Relaxed structures from a DFT study of the reaction GeH3* → GeH2* + H* (decomposition of an adsorbed fragment; the group's H moves to a surface Si atom that is bonded to its site, and its Ge atom bonds to a surface Si atom that is bonded to its site) at neighbouring atoms of two dimers in one row (Si-GeH3 and Si-H) on otherwise clean Si(001)-2×1

They can include metastable forms and reference structures, such as a clean host or a free molecule. Learned potentials proposed many of the starting structures, and made any amorphous part.

A slab (GeH36Si112), relaxed in r2SCAN+rVV10 with the first 64 atoms held:
149
Lattice="15.3748 0 0 0 15.3748 0 0 0 25" pbc="T T F"
H 1.922 0.789 6
H 5.766 0.789 6
H 9.609 0.789 6
H 13.453 0.789 6
H 1.922 3.055 6
H 5.766 3.055 6
H 9.609 3.055 6
H 13.453 3.055 6
H 1.922 4.633 6
H 5.766 4.633 6
H 9.609 4.633 6
H 13.453 4.633 6
H 1.922 6.899 6
H 5.766 6.899 6
H 9.609 6.899 6
H 13.453 6.899 6
H 1.922 8.476 6
H 5.766 8.476 6
H 9.609 8.476 6
H 13.453 8.476 6
H 1.922 10.742 6
H 5.766 10.742 6
H 9.609 10.742 6
H 13.453 10.742 6
H 1.922 12.32 6
H 5.766 12.32 6
H 9.609 12.32 6
H 13.453 12.32 6
H 1.922 14.586 6
H 5.766 14.586 6
H 9.609 14.586 6
H 13.453 14.586 6
Si 1.922 1.922 6.968
Si 5.766 1.922 6.968
Si 9.609 1.922 6.968
Si 13.453 1.922 6.968
Si 1.922 5.766 6.968
Si 5.766 5.766 6.968
Si 9.609 5.766 6.968
Si 13.453 5.766 6.968
Si 1.922 9.609 6.968
Si 5.766 9.609 6.968
Si 9.609 9.609 6.968
Si 13.453 9.609 6.968
Si 1.922 13.453 6.968
Si 5.766 13.453 6.968
Si 9.609 13.453 6.968
Si 13.453 13.453 6.968
Si 0 1.922 8.327
Si 3.844 1.922 8.327
Si 7.687 1.922 8.327
Si 11.531 1.922 8.327
Si 0 5.766 8.327
Si 3.844 5.766 8.327
Si 7.687 5.766 8.327
Si 11.531 5.766 8.327
Si 0 9.609 8.327
Si 3.844 9.609 8.327
Si 7.687 9.609 8.327
Si 11.531 9.609 8.327
Si 0 13.453 8.327
Si 3.844 13.453 8.327
Si 7.687 13.453 8.327
Si 11.531 13.453 8.327
Si 3.864 0 9.689
Si 7.627 -0.001 9.686
Si 11.542 0.001 9.689
Si 15.31 0.001 9.681
Si 3.898 3.841 9.675
Si 7.664 3.845 9.68
Si 11.589 3.844 9.682
Si 15.358 3.842 9.681
Si 3.861 7.688 9.683
Si 7.629 7.69 9.682
Si 11.552 7.689 9.682
Si 15.314 7.689 9.679
Si 3.91 11.533 9.678
Si 7.682 11.525 9.698
Si 11.591 11.527 9.689
Si 15.363 11.533 9.684
Si 1.89 -0.001 10.939
Si 1.949 3.842 10.94
Si 9.63 3.836 10.94
Si 1.892 7.689 10.94
Si 9.587 7.708 10.94
Si 1.958 11.536 10.939
Si 9.651 11.521 10.977
Si 9.578 15.361 10.954
Si 13.423 0 11.139
Si 5.781 3.83 11.126
Si 13.482 3.838 11.133
Si 5.739 7.695 11.136
Si 13.43 7.695 11.136
Si 5.789 11.542 11.137
Si 13.486 11.542 11.136
Si 5.741 15.366 11.148
Si 9.614 5.776 12.238
Si 1.916 1.921 12.267
Si 9.605 1.922 12.275
Si 1.914 5.766 12.264
Si 1.925 9.613 12.263
Si 9.604 9.585 12.318
Si 1.924 13.455 12.272
Si 9.591 13.451 12.289
Si 5.761 1.92 12.55
Si 13.449 1.922 12.55
Si 5.73 5.755 12.515
Si 13.468 5.764 12.527
Si 5.755 9.621 12.54
Si 13.47 9.621 12.538
Si 5.786 13.45 12.568
Si 13.446 13.459 12.55
Si 7.763 5.788 13.731
Si 0.101 1.813 13.805
Si 7.782 1.793 13.815
Si 3.731 2.026 13.799
Si 11.421 2.025 13.801
Si 3.726 5.654 13.801
Si 11.436 5.665 13.757
Si 0.104 5.869 13.804
Si 0.114 9.509 13.797
Si 3.736 9.725 13.801
Si 7.774 9.655 13.785
Si 11.475 9.771 13.832
Si 3.746 13.345 13.803
Si 11.421 13.357 13.805
Si 7.82 13.484 13.815
Si 0.101 13.564 13.802
Si 0.986 3.839 14.539
Si 8.7 3.805 14.531
Si 2.854 7.692 14.529
Si 10.724 7.725 14.547
Si 0.99 11.539 14.537
Si 2.849 15.37 14.534
Si 10.526 15.371 14.532
Si 8.381 7.702 14.955
Si 8.447 11.549 15.02
Si 10.922 3.862 15.24
Si 8.307 15.341 15.234
Si 0.626 -0.001 15.265
Si 3.211 3.84 15.26
Si 0.631 7.691 15.253
Si 3.213 11.536 15.263
Si 10.879 11.562 15.266
H 7.811 11.528 16.372
Ge 7.743 7.579 17.238
H 6.218 7.589 17.311
H 8.259 6.279 17.846
H 8.291 8.764 18.023

A slab (GeH36Si112), relaxed in r2SCAN+rVV10 with the first 64 atoms held:
149
Lattice="15.3748 0 0 0 15.3748 0 0 0 25" pbc="T T F"
H 1.922 0.789 6
H 5.766 0.789 6
H 9.609 0.789 6
H 13.453 0.789 6
H 1.922 3.055 6
H 5.766 3.055 6
H 9.609 3.055 6
H 13.453 3.055 6
H 1.922 4.633 6
H 5.766 4.633 6
H 9.609 4.633 6
H 13.453 4.633 6
H 1.922 6.899 6
H 5.766 6.899 6
H 9.609 6.899 6
H 13.453 6.899 6
H 1.922 8.476 6
H 5.766 8.476 6
H 9.609 8.476 6
H 13.453 8.476 6
H 1.922 10.742 6
H 5.766 10.742 6
H 9.609 10.742 6
H 13.453 10.742 6
H 1.922 12.32 6
H 5.766 12.32 6
H 9.609 12.32 6
H 13.453 12.32 6
H 1.922 14.586 6
H 5.766 14.586 6
H 9.609 14.586 6
H 13.453 14.586 6
Si 1.922 1.922 6.968
Si 5.766 1.922 6.968
Si 9.609 1.922 6.968
Si 13.453 1.922 6.968
Si 1.922 5.766 6.968
Si 5.766 5.766 6.968
Si 9.609 5.766 6.968
Si 13.453 5.766 6.968
Si 1.922 9.609 6.968
Si 5.766 9.609 6.968
Si 9.609 9.609 6.968
Si 13.453 9.609 6.968
Si 1.922 13.453 6.968
Si 5.766 13.453 6.968
Si 9.609 13.453 6.968
Si 13.453 13.453 6.968
Si 0 1.922 8.327
Si 3.844 1.922 8.327
Si 7.687 1.922 8.327
Si 11.531 1.922 8.327
Si 0 5.766 8.327
Si 3.844 5.766 8.327
Si 7.687 5.766 8.327
Si 11.531 5.766 8.327
Si 0 9.609 8.327
Si 3.844 9.609 8.327
Si 7.687 9.609 8.327
Si 11.531 9.609 8.327
Si 0 13.453 8.327
Si 3.844 13.453 8.327
Si 7.687 13.453 8.327
Si 11.531 13.453 8.327
Si 3.866 0.001 9.686
Si 7.63 -0.001 9.686
Si 11.546 0 9.686
Si 15.315 0.002 9.679
Si 3.9 3.838 9.672
Si 7.685 3.847 9.694
Si 11.578 3.848 9.695
Si 15.359 3.84 9.68
Si 3.86 7.687 9.682
Si 7.632 7.689 9.685
Si 11.55 7.687 9.687
Si 15.315 7.686 9.676
Si 3.899 11.536 9.671
Si 7.68 11.528 9.691
Si 11.574 11.525 9.693
Si 15.362 11.535 9.677
Si 1.893 0.001 10.938
Si 1.952 3.842 10.937
Si 1.892 7.687 10.938
Si 1.952 11.534 10.937
Si 9.636 3.879 10.997
Si 9.586 7.692 10.954
Si 9.63 11.493 10.992
Si 9.584 15.367 10.954
Si 5.742 -0.001 11.146
Si 13.429 0.007 11.133
Si 5.785 3.824 11.114
Si 13.484 3.833 11.128
Si 5.738 7.69 11.131
Si 13.435 7.681 11.133
Si 13.483 11.541 11.118
Si 5.78 11.553 11.114
Si 1.922 1.921 12.265
Si 9.607 1.923 12.281
Si 1.92 5.764 12.263
Si 9.638 5.822 12.336
Si 1.921 9.61 12.262
Si 9.611 9.561 12.338
Si 9.576 13.439 12.278
Si 1.925 13.455 12.264
Si 5.735 5.738 12.5
Si 13.463 5.744 12.528
Si 5.74 9.638 12.502
Si 13.479 9.627 12.509
Si 13.472 13.459 12.529
Si 5.767 1.922 12.552
Si 13.455 1.92 12.551
Si 5.774 13.455 12.554
Si 0.109 1.813 13.803
Si 7.792 1.806 13.817
Si 3.737 2.03 13.802
Si 11.427 2.022 13.812
Si 3.737 5.65 13.79
Si 11.462 5.717 13.813
Si 7.728 5.8 13.773
Si 0.105 5.869 13.794
Si 0.108 9.501 13.794
Si 7.732 9.624 13.775
Si 11.48 9.595 13.777
Si 3.74 9.727 13.788
Si 3.741 13.348 13.797
Si 11.442 13.415 13.768
Si 7.804 13.513 13.809
Si 0.112 13.563 13.8
Si 2.854 0 14.535
Si 10.495 0.019 14.549
Si 0.993 3.843 14.533
Si 8.698 3.822 14.547
Si 2.873 7.69 14.515
Si 0.991 11.529 14.53
Si 10.761 11.51 14.941
Si 8.361 11.547 14.989
Si 7.781 7.709 15.104
Si 11.542 7.669 15.121
Si 10.917 3.864 15.211
Si 0.647 7.685 15.246
Si 0.63 0 15.263
Si 3.217 3.845 15.261
Si 3.214 11.533 15.254
Si 8.279 15.353 15.253
H 12.811 7.685 15.917
H 7.864 11.53 16.395
Ge 9.643 7.714 16.563
H 9.636 8.986 17.415
H 9.615 6.497 17.489

A slab (GeH36Si112), relaxed in r2SCAN+rVV10 with the first 64 atoms held:
149
Lattice="15.3748 0 0 0 15.3748 0 0 0 25" pbc="T T F"
H 1.922 0.789 6
H 5.766 0.789 6
H 9.609 0.789 6
H 13.453 0.789 6
H 1.922 3.055 6
H 5.766 3.055 6
H 9.609 3.055 6
H 13.453 3.055 6
H 1.922 4.633 6
H 5.766 4.633 6
H 9.609 4.633 6
H 13.453 4.633 6
H 1.922 6.899 6
H 5.766 6.899 6
H 9.609 6.899 6
H 13.453 6.899 6
H 1.922 8.476 6
H 5.766 8.476 6
H 9.609 8.476 6
H 13.453 8.476 6
H 1.922 10.742 6
H 5.766 10.742 6
H 9.609 10.742 6
H 13.453 10.742 6
H 1.922 12.32 6
H 5.766 12.32 6
H 9.609 12.32 6
H 13.453 12.32 6
H 1.922 14.586 6
H 5.766 14.586 6
H 9.609 14.586 6
H 13.453 14.586 6
Si 1.922 1.922 6.968
Si 5.766 1.922 6.968
Si 9.609 1.922 6.968
Si 13.453 1.922 6.968
Si 1.922 5.766 6.968
Si 5.766 5.766 6.968
Si 9.609 5.766 6.968
Si 13.453 5.766 6.968
Si 1.922 9.609 6.968
Si 5.766 9.609 6.968
Si 9.609 9.609 6.968
Si 13.453 9.609 6.968
Si 1.922 13.453 6.968
Si 5.766 13.453 6.968
Si 9.609 13.453 6.968
Si 13.453 13.453 6.968
Si 0 1.922 8.327
Si 3.844 1.922 8.327
Si 7.687 1.922 8.327
Si 11.531 1.922 8.327
Si 0 5.766 8.327
Si 3.844 5.766 8.327
Si 7.687 5.766 8.327
Si 11.531 5.766 8.327
Si 0 9.609 8.327
Si 3.844 9.609 8.327
Si 7.687 9.609 8.327
Si 11.531 9.609 8.327
Si 0 13.453 8.327
Si 3.844 13.453 8.327
Si 7.687 13.453 8.327
Si 11.531 13.453 8.327
Si 3.864 -0.001 9.688
Si 7.628 -0.001 9.686
Si 11.542 0.002 9.689
Si 15.31 0.001 9.682
Si 3.899 3.841 9.674
Si 7.665 3.845 9.68
Si 11.589 3.844 9.683
Si 15.357 3.842 9.681
Si 3.862 7.688 9.682
Si 7.63 7.69 9.682
Si 11.552 7.689 9.682
Si 15.314 7.688 9.679
Si 3.909 11.533 9.678
Si 7.682 11.525 9.698
Si 11.591 11.528 9.689
Si 15.362 11.533 9.684
Si 1.949 3.842 10.938
Si 9.63 3.838 10.941
Si 1.893 7.689 10.938
Si 9.588 7.707 10.941
Si 1.958 11.535 10.939
Si 1.89 15.373 10.939
Si 9.651 11.52 10.977
Si 9.578 15.361 10.955
Si 13.423 0.001 11.14
Si 5.782 3.831 11.125
Si 13.481 3.838 11.134
Si 5.74 7.696 11.135
Si 13.429 7.694 11.137
Si 5.789 11.542 11.136
Si 13.486 11.542 11.136
Si 5.741 15.366 11.147
Si 9.617 5.778 12.24
Si 1.919 1.921 12.265
Si 9.604 1.922 12.275
Si 1.919 5.765 12.262
Si 1.925 9.611 12.263
Si 9.605 9.584 12.317
Si 1.924 13.454 12.272
Si 9.591 13.45 12.289
Si 5.761 1.92 12.548
Si 5.731 5.755 12.513
Si 13.468 5.764 12.529
Si 5.756 9.621 12.539
Si 13.469 9.621 12.539
Si 13.448 1.922 12.551
Si 5.787 13.45 12.567
Si 13.446 13.459 12.551
Si 7.763 5.789 13.729
Si 0.104 1.814 13.802
Si 7.78 1.793 13.815
Si 3.733 2.027 13.799
Si 11.419 2.026 13.803
Si 3.729 5.654 13.8
Si 11.437 5.665 13.764
Si 0.108 5.871 13.799
Si 0.115 9.508 13.797
Si 3.737 9.724 13.8
Si 7.775 9.655 13.783
Si 11.475 9.768 13.833
Si 3.747 13.345 13.801
Si 11.42 13.357 13.806
Si 7.82 13.483 13.814
Si 0.102 13.563 13.802
Si 0.992 3.841 14.534
Si 8.693 3.806 14.531
Si 2.857 7.691 14.529
Si 10.72 7.724 14.549
Si 0.992 11.538 14.538
Si 2.853 15.37 14.534
Si 10.523 15.371 14.532
Si 8.377 7.702 14.956
Si 8.446 11.548 15.019
Si 10.913 3.861 15.243
Si 8.304 15.341 15.232
Si 0.629 0.001 15.26
Si 3.216 3.84 15.262
Si 0.633 7.69 15.253
Si 3.215 11.535 15.262
Si 10.877 11.561 15.264
H 7.812 11.528 16.372
Ge 7.712 7.588 17.232
H 6.186 7.582 17.28
H 8.232 6.301 17.863
H 8.233 8.787 18.012

A slab (GeH36Si112), relaxed in r2SCAN+rVV10 with the first 64 atoms held:
149
Lattice="15.3748 0 0 0 15.3748 0 0 0 25" pbc="T T F"
H 1.922 0.789 6
H 5.766 0.789 6
H 9.609 0.789 6
H 13.453 0.789 6
H 1.922 3.055 6
H 5.766 3.055 6
H 9.609 3.055 6
H 13.453 3.055 6
H 1.922 4.633 6
H 5.766 4.633 6
H 9.609 4.633 6
H 13.453 4.633 6
H 1.922 6.899 6
H 5.766 6.899 6
H 9.609 6.899 6
H 13.453 6.899 6
H 1.922 8.476 6
H 5.766 8.476 6
H 9.609 8.476 6
H 13.453 8.476 6
H 1.922 10.742 6
H 5.766 10.742 6
H 9.609 10.742 6
H 13.453 10.742 6
H 1.922 12.32 6
H 5.766 12.32 6
H 9.609 12.32 6
H 13.453 12.32 6
H 1.922 14.586 6
H 5.766 14.586 6
H 9.609 14.586 6
H 13.453 14.586 6
Si 1.922 1.922 6.968
Si 5.766 1.922 6.968
Si 9.609 1.922 6.968
Si 13.453 1.922 6.968
Si 1.922 5.766 6.968
Si 5.766 5.766 6.968
Si 9.609 5.766 6.968
Si 13.453 5.766 6.968
Si 1.922 9.609 6.968
Si 5.766 9.609 6.968
Si 9.609 9.609 6.968
Si 13.453 9.609 6.968
Si 1.922 13.453 6.968
Si 5.766 13.453 6.968
Si 9.609 13.453 6.968
Si 13.453 13.453 6.968
Si 0 1.922 8.327
Si 3.844 1.922 8.327
Si 7.687 1.922 8.327
Si 11.531 1.922 8.327
Si 0 5.766 8.327
Si 3.844 5.766 8.327
Si 7.687 5.766 8.327
Si 11.531 5.766 8.327
Si 0 9.609 8.327
Si 3.844 9.609 8.327
Si 7.687 9.609 8.327
Si 11.531 9.609 8.327
Si 0 13.453 8.327
Si 3.844 13.453 8.327
Si 7.687 13.453 8.327
Si 11.531 13.453 8.327
Si 3.864 0 9.685
Si 7.628 -0.001 9.685
Si 11.544 0.001 9.687
Si 15.315 0.002 9.679
Si 3.901 3.841 9.676
Si 7.67 3.843 9.684
Si 11.588 3.844 9.687
Si 15.353 3.843 9.688
Si 3.863 7.687 9.683
Si 7.64 7.691 9.688
Si 11.556 7.689 9.683
Si 15.316 7.686 9.679
Si 3.903 11.533 9.678
Si 7.667 11.531 9.684
Si 11.583 11.529 9.686
Si 15.357 11.531 9.685
Si 1.893 0 10.939
Si 1.95 3.843 10.939
Si 1.894 7.686 10.94
Si 1.951 11.532 10.94
Si 9.632 3.848 10.952
Si 9.599 7.703 10.953
Si 9.629 11.528 10.952
Si 9.581 15.372 10.954
Si 13.429 0.009 11.132
Si 5.786 3.833 11.128
Si 13.476 3.845 11.147
Si 5.743 7.689 11.133
Si 13.434 7.68 11.137
Si 5.785 11.537 11.134
Si 13.476 11.529 11.137
Si 5.74 15.371 11.144
Si 1.924 1.921 12.266
Si 9.605 1.924 12.281
Si 1.922 5.764 12.267
Si 9.641 5.777 12.262
Si 1.924 9.609 12.265
Si 9.608 9.617 12.287
Si 9.573 13.447 12.271
Si 1.924 13.454 12.267
Si 5.747 5.755 12.522
Si 5.755 9.613 12.535
Si 13.47 9.604 12.539
Si 13.473 13.461 12.529
Si 5.764 1.921 12.55
Si 13.452 1.92 12.556
Si 13.449 5.765 12.559
Si 5.771 13.453 12.555
Si 7.784 5.798 13.737
Si 0.11 1.812 13.802
Si 7.784 1.806 13.818
Si 3.737 2.028 13.804
Si 11.423 2.029 13.816
Si 3.738 5.653 13.801
Si 11.413 5.694 13.802
Si 0.107 5.87 13.803
Si 0.114 9.495 13.803
Si 7.785 9.612 13.766
Si 11.444 9.608 13.782
Si 3.738 9.719 13.799
Si 3.74 13.345 13.8
Si 11.439 13.424 13.759
Si 7.801 13.509 13.804
Si 0.112 13.562 13.803
Si 10.491 0.025 14.543
Si 0.996 3.842 14.536
Si 8.707 3.814 14.539
Si 2.862 7.686 14.535
Si 0.991 11.528 14.535
Si 2.854 15.372 14.538
Si 10.803 7.666 14.917
Si 10.759 11.527 14.942
Si 8.41 7.693 14.99
Si 8.359 11.545 14.983
Si 10.919 3.859 15.24
Si 8.277 15.349 15.246
Si 0.63 0.001 15.265
Si 3.22 3.841 15.266
Si 0.638 7.682 15.264
Si 3.214 11.532 15.26
H 7.852 11.529 16.386
H 5.883 7.637 16.954
Ge 7.402 7.591 17.136
H 7.767 6.281 17.828
H 7.825 8.762 18.015

A slab (GeH36Si112), relaxed in r2SCAN+rVV10 with the first 64 atoms held:
149
Lattice="15.3748 0 0 0 15.3748 0 0 0 25" pbc="T T F"
H 1.922 0.789 6
H 5.766 0.789 6
H 9.609 0.789 6
H 13.453 0.789 6
H 1.922 3.055 6
H 5.766 3.055 6
H 9.609 3.055 6
H 13.453 3.055 6
H 1.922 4.633 6
H 5.766 4.633 6
H 9.609 4.633 6
H 13.453 4.633 6
H 1.922 6.899 6
H 5.766 6.899 6
H 9.609 6.899 6
H 13.453 6.899 6
H 1.922 8.476 6
H 5.766 8.476 6
H 9.609 8.476 6
H 13.453 8.476 6
H 1.922 10.742 6
H 5.766 10.742 6
H 9.609 10.742 6
H 13.453 10.742 6
H 1.922 12.32 6
H 5.766 12.32 6
H 9.609 12.32 6
H 13.453 12.32 6
H 1.922 14.586 6
H 5.766 14.586 6
H 9.609 14.586 6
H 13.453 14.586 6
Si 1.922 1.922 6.968
Si 5.766 1.922 6.968
Si 9.609 1.922 6.968
Si 13.453 1.922 6.968
Si 1.922 5.766 6.968
Si 5.766 5.766 6.968
Si 9.609 5.766 6.968
Si 13.453 5.766 6.968
Si 1.922 9.609 6.968
Si 5.766 9.609 6.968
Si 9.609 9.609 6.968
Si 13.453 9.609 6.968
Si 1.922 13.453 6.968
Si 5.766 13.453 6.968
Si 9.609 13.453 6.968
Si 13.453 13.453 6.968
Si 0 1.922 8.327
Si 3.844 1.922 8.327
Si 7.687 1.922 8.327
Si 11.531 1.922 8.327
Si 0 5.766 8.327
Si 3.844 5.766 8.327
Si 7.687 5.766 8.327
Si 11.531 5.766 8.327
Si 0 9.609 8.327
Si 3.844 9.609 8.327
Si 7.687 9.609 8.327
Si 11.531 9.609 8.327
Si 0 13.453 8.327
Si 3.844 13.453 8.327
Si 7.687 13.453 8.327
Si 11.531 13.453 8.327
Si 3.868 0 9.683
Si 7.655 0 9.697
Si 11.55 0 9.693
Si 15.321 0 9.675
Si 3.896 3.844 9.673
Si 7.664 3.845 9.681
Si 11.578 3.842 9.687
Si 15.35 3.842 9.685
Si 3.872 7.687 9.687
Si 7.647 7.688 9.69
Si 11.542 7.687 9.693
Si 15.323 7.687 9.673
Si 3.896 11.531 9.673
Si 7.664 11.53 9.68
Si 11.578 11.532 9.687
Si 15.35 11.533 9.685
Si 1.898 0 10.938
Si 1.947 3.844 10.937
Si 1.899 7.687 10.937
Si 1.947 11.531 10.937
Si 9.607 0 10.998
Si 9.62 3.856 10.951
Si 9.592 7.687 10.988
Si 9.62 11.519 10.951
Si 5.752 0 11.131
Si 13.443 0.001 11.13
Si 5.778 3.846 11.121
Si 13.47 3.837 11.139
Si 5.754 7.687 11.141
Si 13.441 7.687 11.12
Si 5.778 11.527 11.121
Si 13.47 11.538 11.139
Si 1.923 1.923 12.264
Si 9.629 1.951 12.294
Si 1.926 5.766 12.264
Si 9.608 5.752 12.295
Si 1.926 9.609 12.264
Si 9.607 9.623 12.294
Si 9.628 13.424 12.294
Si 1.923 13.453 12.263
Si 5.747 1.926 12.527
Si 13.462 1.914 12.546
Si 5.76 5.757 12.54
Si 13.476 5.767 12.524
Si 5.758 9.617 12.54
Si 13.477 9.607 12.523
Si 5.746 13.448 12.526
Si 13.464 13.461 12.544
Si 0.111 1.81 13.8
Si 11.443 1.885 13.803
Si 3.736 2.034 13.798
Si 7.771 1.972 13.769
Si 3.74 5.656 13.798
Si 7.792 5.737 13.779
Si 11.453 5.737 13.753
Si 0.112 5.874 13.797
Si 0.112 9.498 13.798
Si 7.79 9.635 13.778
Si 11.455 9.63 13.752
Si 3.739 9.719 13.798
Si 3.736 13.341 13.798
Si 7.769 13.403 13.77
Si 11.445 13.496 13.801
Si 0.112 13.562 13.799
Si 2.862 0 14.53
Si 8.716 0 14.52
Si 0.989 3.842 14.532
Si 2.859 7.687 14.531
Si 0.988 11.53 14.532
Si 10.818 3.833 14.903
Si 8.409 7.686 14.899
Si 10.833 7.685 14.895
Si 10.809 11.542 14.88
Si 8.444 3.849 15.015
Si 8.438 11.525 15.013
Si 10.925 0.002 15.14
Si 3.214 3.846 15.26
Si 0.634 7.685 15.26
Si 3.214 11.529 15.26
Si 0.641 15.373 15.259
H 7.91 3.827 16.407
H 7.915 11.545 16.409
Ge 9.622 7.691 16.944
H 9.619 6.424 17.79
H 9.619 8.965 17.778

A slab (GeH36Si112), relaxed in r2SCAN+rVV10 with the first 64 atoms held:
149
Lattice="15.3748 0 0 0 15.3748 0 0 0 25" pbc="T T F"
H 1.922 0.789 6
H 5.766 0.789 6
H 9.609 0.789 6
H 13.453 0.789 6
H 1.922 3.055 6
H 5.766 3.055 6
H 9.609 3.055 6
H 13.453 3.055 6
H 1.922 4.633 6
H 5.766 4.633 6
H 9.609 4.633 6
H 13.453 4.633 6
H 1.922 6.899 6
H 5.766 6.899 6
H 9.609 6.899 6
H 13.453 6.899 6
H 1.922 8.476 6
H 5.766 8.476 6
H 9.609 8.476 6
H 13.453 8.476 6
H 1.922 10.742 6
H 5.766 10.742 6
H 9.609 10.742 6
H 13.453 10.742 6
H 1.922 12.32 6
H 5.766 12.32 6
H 9.609 12.32 6
H 13.453 12.32 6
H 1.922 14.586 6
H 5.766 14.586 6
H 9.609 14.586 6
H 13.453 14.586 6
Si 1.922 1.922 6.968
Si 5.766 1.922 6.968
Si 9.609 1.922 6.968
Si 13.453 1.922 6.968
Si 1.922 5.766 6.968
Si 5.766 5.766 6.968
Si 9.609 5.766 6.968
Si 13.453 5.766 6.968
Si 1.922 9.609 6.968
Si 5.766 9.609 6.968
Si 9.609 9.609 6.968
Si 13.453 9.609 6.968
Si 1.922 13.453 6.968
Si 5.766 13.453 6.968
Si 9.609 13.453 6.968
Si 13.453 13.453 6.968
Si 0 1.922 8.327
Si 3.844 1.922 8.327
Si 7.687 1.922 8.327
Si 11.531 1.922 8.327
Si 0 5.766 8.327
Si 3.844 5.766 8.327
Si 7.687 5.766 8.327
Si 11.531 5.766 8.327
Si 0 9.609 8.327
Si 3.844 9.609 8.327
Si 7.687 9.609 8.327
Si 11.531 9.609 8.327
Si 0 13.453 8.327
Si 3.844 13.453 8.327
Si 7.687 13.453 8.327
Si 11.531 13.453 8.327
Si 3.868 0 9.686
Si 7.652 0 9.695
Si 11.555 0 9.689
Si 15.32 0 9.676
Si 3.895 3.843 9.673
Si 7.659 3.844 9.676
Si 11.58 3.842 9.686
Si 15.348 3.841 9.687
Si 3.873 7.687 9.689
Si 7.649 7.688 9.695
Si 11.546 7.687 9.691
Si 15.321 7.687 9.675
Si 3.895 11.532 9.674
Si 7.659 11.531 9.676
Si 11.579 11.533 9.686
Si 15.348 11.533 9.687
Si 1.897 0 10.939
Si 1.946 3.844 10.938
Si 9.615 3.85 10.938
Si 1.898 7.688 10.938
Si 1.946 11.531 10.938
Si 9.614 11.524 10.938
Si 9.608 0 10.98
Si 9.599 7.687 10.985
Si 5.755 0 11.136
Si 13.443 0 11.133
Si 5.777 3.845 11.121
Si 13.468 3.835 11.145
Si 5.756 7.687 11.147
Si 13.439 7.687 11.126
Si 5.777 11.529 11.121
Si 13.468 11.54 11.145
Si 1.924 1.923 12.265
Si 9.639 1.945 12.278
Si 9.61 5.746 12.283
Si 1.925 5.766 12.264
Si 1.925 9.61 12.264
Si 9.61 9.627 12.282
Si 9.639 13.43 12.277
Si 1.923 13.452 12.265
Si 5.754 1.927 12.531
Si 5.762 5.753 12.542
Si 13.468 5.766 12.532
Si 5.761 9.622 12.542
Si 13.469 9.608 12.532
Si 5.755 13.447 12.531
Si 13.453 1.911 12.554
Si 13.453 13.464 12.553
Si 0.108 1.81 13.8
Si 11.426 1.869 13.808
Si 3.739 2.035 13.799
Si 7.786 1.973 13.768
Si 3.74 5.656 13.797
Si 7.798 5.727 13.777
Si 11.44 5.734 13.764
Si 0.11 5.873 13.797
Si 0.111 9.5 13.798
Si 7.798 9.647 13.777
Si 11.441 9.64 13.764
Si 3.74 9.721 13.798
Si 3.739 13.342 13.798
Si 7.787 13.402 13.768
Si 11.426 13.508 13.807
Si 0.108 13.562 13.799
Si 2.865 0.001 14.53
Si 8.75 0 14.527
Si 0.988 3.841 14.532
Si 2.862 7.688 14.529
Si 0.988 11.531 14.533
Si 8.402 7.687 14.897
Si 10.825 7.687 14.887
Si 8.449 3.844 15.028
Si 10.84 3.822 14.962
Si 8.449 11.53 15.027
Si 10.839 11.554 14.958
Si 10.951 0.001 15.19
Si 0.644 -0.001 15.256
Si 3.212 3.846 15.258
Si 0.638 7.686 15.256
Si 3.213 11.531 15.259
H 7.896 3.821 16.412
H 7.897 11.552 16.411
Ge 9.625 7.688 16.936
H 9.626 6.418 17.778
H 9.625 8.962 17.773
